Relaxed structures: I4/mmm Gd2BiO2(001) on F-43m CdSe(100)

5 cells of Gd2BiO2(001) on 4 of CdSe(100), with [120] along [01-1]; the film is strained by −0.4% and −0.4% in the plane and +0.3% along its normal. The learned potential PET-MAD placed the film on the substrate, for up to three pairs of terminations. DFT then relaxed up to 6 Å on each side of the interface, with the rest of the substrate held and the rest of the film rigid, and the same atoms of each slab alone.

The interface (10 Bi, 32 Cd, 20 Gd, 20 O and 32 Se atoms), relaxed in r2SCAN+rVV10:
114
Lattice="0 8.6421 0 -8.6421 0 0 0 0 50.4" pbc="T T F"
Cd -4.329 4.314 7.613
Cd -0.008 8.635 7.613
Se -2.452 -0.001 7.731
Se -6.773 4.32 7.731
Se -1.885 4.318 7.73
Se -6.206 8.639 7.73
Cd -6.486 2.158 9.287
Cd -2.165 2.159 9.29
Cd -6.486 6.48 9.29
Cd -2.165 6.479 9.287
Se -0.004 2.148 10.838
Se -4.327 2.174 10.838
Se -4.325 6.469 10.838
Se -0.006 6.495 10.838
Cd -4.321 0 12.355
Cd 0 0 12.355
Cd -4.321 4.321 12.355
Cd 0 4.321 12.355
Se -6.482 0 13.882
Se -2.16 0 13.882
Se -6.482 4.321 13.882
Se -2.16 4.321 13.882
Cd -6.482 2.16 15.41
Cd -2.16 2.16 15.41
Cd -6.482 6.482 15.41
Cd -2.16 6.482 15.41
Se -4.321 2.16 16.938
Se 0 2.16 16.938
Se -4.321 6.482 16.938
Se 0 6.482 16.938
Cd -4.321 0 18.466
Cd 0 0 18.466
Cd -4.321 4.321 18.466
Cd 0 4.321 18.466
Se -6.482 0 19.993
Se -2.16 0 19.993
Se -6.482 4.321 19.993
Se -2.16 4.321 19.993
Cd -6.482 2.16 21.521
Cd -2.16 2.16 21.521
Cd -6.482 6.482 21.521
Cd -2.16 6.482 21.521
Se -4.321 2.16 23.049
Se 0 2.16 23.049
Se -4.321 6.482 23.049
Se 0 6.482 23.049
Cd -4.321 0 24.576
Cd 0 0 24.576
Cd -4.321 4.321 24.576
Cd 0 4.321 24.576
Se -6.465 0.124 26.14
Se -2.122 0.176 26.094
Se -6.493 4.154 26.072
Se -2.122 4.194 26.118
Cd -1.789 6.544 27.271
Cd -6.443 6.439 27.352
Cd -6.587 2.182 27.903
Cd -1.906 2.114 28.032
Se -4.171 6.409 28.722
Se -8.406 6.146 29.096
Cd -3.441 0.209 29.352
Cd -1.999 4.497 29.488
Se -8.416 1.374 29.735
Se -5.216 3.097 29.949
Gd -7.755 3.942 31.496
Gd -0.809 7.529 31.515
Gd -6.056 0.685 31.58
Gd -2.608 2.289 31.593
Gd -4.318 5.636 31.551
O -5.187 7.458 32.523
O -8.603 5.757 32.57
O -2.565 6.599 32.554
O -1.725 0.552 32.681
O -0.836 3.152 32.677
O -6.061 4.86 32.665
O -7.764 8.351 32.659
O -4.322 1.417 32.752
O -6.918 2.296 32.782
O -3.436 4.006 32.759
Gd -1.669 4.907 33.788
Gd -6.893 6.609 33.776
Gd -3.46 8.286 33.778
Gd -0.016 1.421 33.863
Gd -5.178 3.162 33.892
Bi -6.035 0.557 36.054
Bi -2.579 2.285 36.054
Bi -7.764 4.014 36.054
Bi -4.307 5.742 36.054
Bi -0.85 7.471 36.054
Gd -8.632 1.419 38.261
Gd -5.175 3.148 38.261
Gd -1.718 4.876 38.261
Gd -6.904 6.605 38.261
Gd -3.447 8.333 38.261
O -1.716 0.553 39.345
O -4.309 1.418 39.345
O -6.901 2.282 39.345
O -0.852 3.147 39.345
O -3.445 4.01 39.345
O -6.037 4.875 39.345
O -8.63 5.739 39.345
O -2.58 6.603 39.345
O -5.173 7.467 39.345
O -7.765 8.332 39.345
Gd -6.039 0.552 40.459
Gd -2.582 2.281 40.459
Gd -7.767 4.009 40.459
Gd -4.31 5.737 40.459
Gd -0.853 7.466 40.459
Bi -8.625 1.429 42.923
Bi -5.168 3.158 42.923
Bi -1.711 4.886 42.923
Bi -6.897 6.614 42.923
Bi -3.44 8.343 42.923

The strained slab of I4/mmm Gd2BiO2(001) alone (10 Bi, 20 Gd and 20 O atoms), relaxed in r2SCAN+rVV10:
50
Lattice="0 8.6421 0 -8.6421 0 0 0 0 25.6" pbc="T T F"
Gd -5.885 0.591 7.125
Gd -2.428 2.32 7.125
Gd -7.614 4.048 7.125
Gd -4.157 5.777 7.125
Gd -0.7 7.505 7.125
O -1.564 0.591 8.156
O -4.157 1.456 8.156
O -6.749 2.32 8.156
O -0.7 3.184 8.156
O -3.293 4.048 8.156
O -5.885 4.912 8.156
O -8.478 5.777 8.156
O -2.428 6.641 8.156
O -5.021 7.505 8.156
O -7.614 8.369 8.156
Gd -8.478 1.456 9.396
Gd -5.021 3.184 9.396
Gd -1.564 4.912 9.396
Gd -6.75 6.641 9.396
Gd -3.293 8.369 9.396
Bi -5.886 0.591 11.489
Bi -2.429 2.32 11.489
Bi -7.614 4.048 11.489
Bi -4.158 5.777 11.489
Bi -0.701 7.505 11.489
Gd -8.483 1.454 13.697
Gd -5.026 3.182 13.697
Gd -1.569 4.911 13.697
Gd -6.754 6.639 13.697
Gd -3.297 8.368 13.697
O -1.567 0.588 14.781
O -4.159 1.453 14.781
O -6.752 2.316 14.781
O -0.702 3.181 14.781
O -3.295 4.045 14.781
O -5.888 4.91 14.781
O -8.48 5.773 14.781
O -2.431 6.638 14.781
O -5.024 7.501 14.781
O -7.616 8.367 14.781
Gd -5.889 0.587 15.895
Gd -2.432 2.315 15.895
Gd -7.618 4.044 15.895
Gd -4.161 5.772 15.895
Gd -0.704 7.5 15.895
Bi -8.476 1.464 18.358
Bi -5.019 3.192 18.358
Bi -1.562 4.92 18.358
Bi -6.747 6.649 18.358
Bi -3.29 8.377 18.358

The interface (10 Bi, 32 Cd, 20 Gd, 20 O and 32 Se atoms), relaxed in r2SCAN+rVV10:
114
Lattice="0 8.6421 0 -8.6421 0 0 0 0 51.2" pbc="T T F"
Se -6.499 4.314 6.779
Se -2.178 8.635 6.779
Cd -2.158 1.644 8.653
Cd -6.486 2.676 8.664
Cd -6.479 5.965 8.653
Cd -2.165 6.997 8.664
Se -4.322 2.162 10.11
Se -0.007 2.163 10.116
Se -4.329 6.485 10.116
Se -0.001 6.483 10.11
Cd -8.619 0.001 11.657
Cd -4.342 0.005 11.659
Cd -4.298 4.322 11.657
Cd -0.021 4.327 11.659
Se -6.482 0 13.178
Se -2.16 0 13.178
Se -6.482 4.321 13.178
Se -2.16 4.321 13.178
Cd -6.482 2.16 14.705
Cd -2.16 2.16 14.705
Cd -6.482 6.482 14.705
Cd -2.16 6.482 14.705
Se -4.321 2.16 16.233
Se 0 2.16 16.233
Se -4.321 6.482 16.233
Se 0 6.482 16.233
Cd -4.321 0 17.761
Cd 0 0 17.761
Cd -4.321 4.321 17.761
Cd 0 4.321 17.761
Se -6.482 0 19.288
Se -2.16 0 19.288
Se -6.482 4.321 19.288
Se -2.16 4.321 19.288
Cd -6.482 2.16 20.816
Cd -2.16 2.16 20.816
Cd -6.482 6.482 20.816
Cd -2.16 6.482 20.816
Se -4.321 2.16 22.344
Se 0 2.16 22.344
Se -4.321 6.482 22.344
Se 0 6.482 22.344
Cd -4.321 0 23.872
Cd 0 0 23.872
Cd -4.321 4.321 23.872
Cd 0 4.321 23.872
Se -6.482 0 25.399
Se -2.16 0 25.399
Se -6.482 4.321 25.399
Se -2.16 4.321 25.399
Cd -2.165 2.149 26.917
Cd -6.399 2.162 26.911
Cd -6.43 6.464 26.945
Cd -2.157 6.497 26.929
Se -8.624 7.12 28.322
Se -8.606 2.364 28.42
Se -4.268 5.91 28.448
Se -4.306 1.956 28.569
Cd -0.298 4.768 29.253
Cd -4.786 8.218 29.474
Cd -0.918 0.643 30.361
Cd -4.812 3.813 30.659
Se -6.263 7.374 31.458
Se -1.27 5.184 31.592
Gd -5.55 0.943 33.238
Gd -2.034 2.783 33.198
Gd -7.284 4.537 33.198
Gd -3.817 6.173 33.19
Gd -0.295 7.861 33.216
O -1.17 1.005 34.221
O -3.783 1.861 34.204
O -6.427 2.741 34.199
O -7.247 0.137 34.35
O -0.335 3.599 34.32
O -2.962 4.456 34.317
O -5.527 5.326 34.29
O -2.073 7.06 34.263
O -4.623 7.916 34.331
O -8.097 6.184 34.381
Gd -4.686 3.57 35.444
Gd -2.893 0.159 35.458
Gd -8.119 1.876 35.486
Gd -1.228 5.33 35.499
Gd -6.356 7.049 35.531
Bi -5.52 1.004 37.645
Bi -2.063 2.733 37.645
Bi -7.249 4.461 37.645
Bi -3.792 6.19 37.645
Bi -0.335 7.918 37.645
Gd -2.932 0.138 39.852
Gd -8.117 1.867 39.852
Gd -4.66 3.595 39.852
Gd -1.203 5.324 39.852
Gd -6.388 7.052 39.852
O -7.25 0.137 40.936
O -1.201 1.001 40.936
O -3.793 1.866 40.936
O -6.386 2.729 40.936
O -0.336 3.594 40.936
O -2.929 4.457 40.936
O -5.522 5.323 40.936
O -8.114 6.186 40.936
O -2.065 7.051 40.936
O -4.658 7.914 40.936
Gd -5.523 1 42.05
Gd -2.067 2.728 42.05
Gd -7.252 4.457 42.05
Gd -3.795 6.185 42.05
Gd -0.338 7.913 42.05
Bi -2.925 0.148 44.514
Bi -8.11 1.877 44.514
Bi -4.653 3.605 44.514
Bi -1.196 5.333 44.514
Bi -6.381 7.062 44.514

The interface (10 Bi, 32 Cd, 20 Gd, 20 O and 32 Se atoms), relaxed in r2SCAN+rVV10:
114
Lattice="0 8.6421 0 -8.6421 0 0 0 0 50.4" pbc="T T F"
Se -6.499 4.314 6.784
Se -2.178 8.635 6.784
Cd -2.158 1.644 8.658
Cd -6.486 2.676 8.668
Cd -6.479 5.965 8.658
Cd -2.165 6.997 8.668
Se -4.322 2.162 10.114
Se -0.007 2.163 10.121
Se -4.329 6.485 10.121
Se -0.001 6.483 10.114
Cd -8.619 0.001 11.662
Cd -4.342 0.005 11.664
Cd -4.298 4.322 11.662
Cd -0.021 4.327 11.664
Se -6.482 0 13.182
Se -2.16 0 13.182
Se -6.482 4.321 13.182
Se -2.16 4.321 13.182
Cd -6.482 2.16 14.71
Cd -2.16 2.16 14.71
Cd -6.482 6.482 14.71
Cd -2.16 6.482 14.71
Se -4.321 2.16 16.238
Se 0 2.16 16.238
Se -4.321 6.482 16.238
Se 0 6.482 16.238
Cd -4.321 0 17.766
Cd 0 0 17.766
Cd -4.321 4.321 17.766
Cd 0 4.321 17.766
Se -6.482 0 19.293
Se -2.16 0 19.293
Se -6.482 4.321 19.293
Se -2.16 4.321 19.293
Cd -6.482 2.16 20.821
Cd -2.16 2.16 20.821
Cd -6.482 6.482 20.821
Cd -2.16 6.482 20.821
Se -4.321 2.16 22.349
Se 0 2.16 22.349
Se -4.321 6.482 22.349
Se 0 6.482 22.349
Cd -4.321 0 23.877
Cd 0 0 23.877
Cd -4.321 4.321 23.877
Cd 0 4.321 23.877
Se -6.482 0 25.404
Se -2.16 0 25.404
Se -6.482 4.321 25.404
Se -2.16 4.321 25.404
Cd -2.268 2.172 26.896
Cd -2.117 6.456 26.885
Cd -6.55 2.157 26.964
Cd -6.308 6.478 26.974
Se -8.598 6.209 28.368
Se -0.143 2.058 28.456
Se -4.373 2.547 28.46
Se -4.136 6.77 28.501
Cd -0.249 8.441 29.804
Cd -0.279 4.199 30.044
Cd -4.14 0.503 30.09
Cd -4.346 4.68 30.13
Se -6.404 7.962 30.621
Se -2.189 4.836 31.88
Bi -1.42 7.631 32.376
Bi -8.164 2.909 32.601
Bi -5.7 4.77 32.642
Bi -3.251 1.506 32.676
Bi -6.827 0.054 33.064
Gd -2.477 4.162 34.858
Gd -0.752 0.784 35.04
Gd -5.88 2.511 35.043
Gd -7.614 5.948 34.968
Gd -4.186 7.736 34.956
O -0.75 5.064 35.984
O -3.311 5.934 35.961
O -1.611 2.512 36.114
O -4.152 3.367 36.125
O -5.904 6.827 36.094
O -8.508 7.664 36.114
O -2.469 8.53 36.143
O -5.039 0.752 36.162
O -7.639 1.629 36.154
O -6.772 4.243 36.153
Gd -8.521 3.381 37.242
Gd -5.011 5.112 37.227
Gd -1.604 6.764 37.198
Gd -3.314 1.633 37.287
Gd -6.784 8.53 37.279
Bi -0.726 0.764 39.431
Bi -5.912 2.492 39.431
Bi -2.455 4.221 39.431
Bi -7.64 5.949 39.431
Bi -4.183 7.678 39.431
Gd -3.319 1.627 41.49
Gd -8.504 3.356 41.49
Gd -5.047 5.084 41.49
Gd -1.59 6.812 41.49
Gd -6.775 8.541 41.49
O -5.043 0.764 42.713
O -7.637 1.627 42.714
O -1.586 2.492 42.713
O -4.18 3.356 42.714
O -6.771 4.221 42.713
O -0.723 5.084 42.714
O -3.314 5.949 42.713
O -5.909 6.813 42.714
O -8.5 7.678 42.713
O -2.452 8.541 42.714
Gd -0.723 0.764 43.679
Gd -5.908 2.492 43.679
Gd -2.451 4.221 43.679
Gd -7.637 5.949 43.679
Gd -4.18 7.677 43.679

The strained slab of I4/mmm Gd2BiO2(001) alone (10 Bi, 20 Gd and 20 O atoms), relaxed in r2SCAN+rVV10:
50
Lattice="0 8.6421 0 -8.6421 0 0 0 0 25.6" pbc="T T F"
Bi -4.079 1.855 7.099
Bi -8.306 3.807 7.141
Bi -5.331 4.737 7.166
Bi -6.596 0.027 7.328
Bi -1.245 6.432 7.269
Gd -0.647 0.721 9.581
Gd -2.465 4.234 9.61
Gd -4.239 7.679 9.603
Gd -5.931 2.491 9.746
Gd -7.631 5.943 9.716
O -1.574 2.473 10.683
O -3.338 5.944 10.747
O -2.444 8.536 10.677
O -5.034 0.74 10.84
O -7.671 1.605 10.838
O -4.165 3.356 10.826
O -0.754 5.074 10.826
O -5.886 6.816 10.831
O -8.501 7.687 10.823
O -6.791 4.221 10.889
Gd -3.271 1.608 11.869
Gd -8.55 3.34 11.932
Gd -5.026 5.084 11.946
Gd -1.623 6.825 11.879
Gd -6.77 8.532 11.957
Bi -0.733 0.76 14.145
Bi -5.918 2.488 14.145
Bi -2.462 4.217 14.145
Bi -7.647 5.945 14.145
Bi -4.19 7.673 14.145
Gd -3.325 1.623 16.204
Gd -8.511 3.351 16.204
Gd -5.054 5.08 16.204
Gd -1.597 6.808 16.204
Gd -6.782 8.537 16.204
O -5.05 0.76 17.427
O -7.644 1.623 17.427
O -1.593 2.488 17.427
O -4.187 3.352 17.427
O -6.778 4.216 17.427
O -0.73 5.08 17.427
O -3.321 5.945 17.427
O -5.915 6.808 17.427
O -8.506 7.673 17.427
O -2.458 8.537 17.427
Gd -0.73 0.759 18.392
Gd -5.915 2.488 18.392
Gd -2.458 4.216 18.392
Gd -7.643 5.945 18.392
Gd -4.186 7.673 18.392
